Relaxed structures from a DFT study of the aqueous cleavage of the Si-Si bond of SiH(SiH3)(OH)-SiH3 (a cluster model of silicon) by HF; 3 further explicit waters

They can include metastable forms and fragments. Learned potentials proposed many of the starting structures.

The reactants' complex (1 F, 15 H, 4 O and 3 Si atoms, singlet), relaxed in B3LYP-D4 in a continuum of water:
23
pbc="F F F"
O 0.685 0.984 1.025
Si 1.284 1.141 -0.528
Si -0.336 0.53 -2.124
Si 3.173 -0.248 -0.67
F -3.317 -0.153 0.763
O -1.747 1.964 1.467
O -1.937 -2.107 0.57
O 0.284 -1.579 1.926
H 0.494 -0.655 1.645
H 1.687 2.554 -0.783
H -1.581 1.328 -1.961
H 0.197 0.762 -3.495
H -0.685 -0.91 -1.996
H 3.761 -0.149 -2.033
H 4.207 0.142 0.325
H 2.789 -1.662 -0.42
H -1.074 -1.948 1.058
H -1.946 2.713 0.884
H -2.362 1.25 1.187
H -2.72 -0.993 0.668
H -1.691 -2.245 -0.359
H -0.212 1.389 1.208
H 1.046 -2.108 1.645

The products' complex (1 F, 15 H, 4 O and 3 Si atoms, singlet), relaxed in B3LYP-D4 in a continuum of water:
23
pbc="F F F"
O -0.128 -0.67 -0.963
Si -1.211 -1.861 -0.697
Si -1.25 -2.605 1.536
Si -0.986 1.607 1.513
F -0.796 -3.156 -1.609
O 2.541 1.999 -1.125
O 0.147 1.632 -2.452
O 2.216 -0.388 0.146
H 0.765 -0.63 -0.492
H -2.506 -1.403 -1.245
H -1.873 -3.953 1.603
H 0.137 -2.68 2.062
H -2.039 -1.666 2.372
H -1.456 2.449 2.642
H -0.26 2.455 0.539
H -2.157 0.977 0.857
H -0.082 0.555 2.035
H 3.261 2.018 -1.774
H 1.71 1.952 -1.661
H -0.083 0.809 -1.962
H -0.509 2.285 -2.164
H 2.434 0.493 -0.258
H 2.123 -0.218 1.096

An intermediate (1 F, 15 H, 4 O and 3 Si atoms, singlet), relaxed in B3LYP-D4 in a continuum of water:
23
pbc="F F F"
O -1.083 -1.163 1.355
Si 0.445 -0.328 0.897
Si -0.45 1.836 0.625
Si 1.726 -0.658 2.838
F 2.036 0.478 0.125
O 1.446 0.261 -2.428
O -1.03 -0.12 -2.77
O -2.332 -1.277 -0.977
H -1.596 -0.759 2.072
H 0.597 -1.297 -0.216
H 0.382 2.85 1.335
H -1.84 1.974 1.154
H -0.497 2.256 -0.805
H 2.845 -1.615 2.596
H 2.347 0.617 3.296
H 0.938 -1.196 3.985
H 1.735 0.383 -1.482
H -0.01 0.037 -2.579
H 1.706 1.073 -2.89
H -1.54 -0.619 -1.978
H -1.445 0.753 -2.884
H -2.459 -2.209 -1.212
H -1.921 -1.275 -0.058

An intermediate (1 F, 15 H, 4 O and 3 Si atoms, singlet), relaxed in B3LYP-D4 in a continuum of water:
23
pbc="F F F"
O 0.637 0.097 0.95
Si 0.196 -0.707 -0.594
Si -0.201 0.6 -2.506
Si -0.036 -3.041 -0.758
F -1.469 -0.518 0.018
O 3.082 0.787 1.48
O -0.851 1.541 2.453
O -2.881 1.698 0.646
H 1.602 0.348 1.128
H 1.712 -0.773 -0.853
H -1.627 0.738 -2.918
H 0.548 0.026 -3.662
H 0.323 1.984 -2.304
H -1.425 -3.557 -0.925
H 0.523 -3.704 0.458
H 0.768 -3.535 -1.915
H -2.457 0.902 0.257
H 3.486 1.276 0.745
H 3.66 0.017 1.611
H 0.003 0.628 1.562
H -1.177 1.077 3.241
H -1.655 1.72 1.9
H -2.762 2.397 -0.015

An intermediate (1 F, 15 H, 4 O and 3 Si atoms, singlet), relaxed in B3LYP-D4 in a continuum of water:
23
pbc="F F F"
O 0.603 -1.311 1.11
Si 1.448 -0.008 1.618
Si 0.089 1.734 2.423
Si -2.42 -0.617 0.376
F 2.257 0.614 0.319
O 0.957 1.561 -2.019
O 1.027 -2.402 -1.37
O -0.318 -0.593 -2.487
H -0.415 -1.128 0.907
H 2.531 -0.459 2.519
H -0.618 2.393 1.297
H -0.895 1.214 3.404
H 0.954 2.741 3.096
H -3.583 -1.586 0.511
H -3.123 0.653 0.82
H -2.567 -0.38 -1.136
H -1.16 -0.553 -1.966
H 0.358 2.29 -1.787
H 1.472 1.386 -1.209
H 1.004 -2.104 -0.427
H 1.962 -2.387 -1.63
H 0.177 0.301 -2.31
H 0.262 -1.359 -2.059
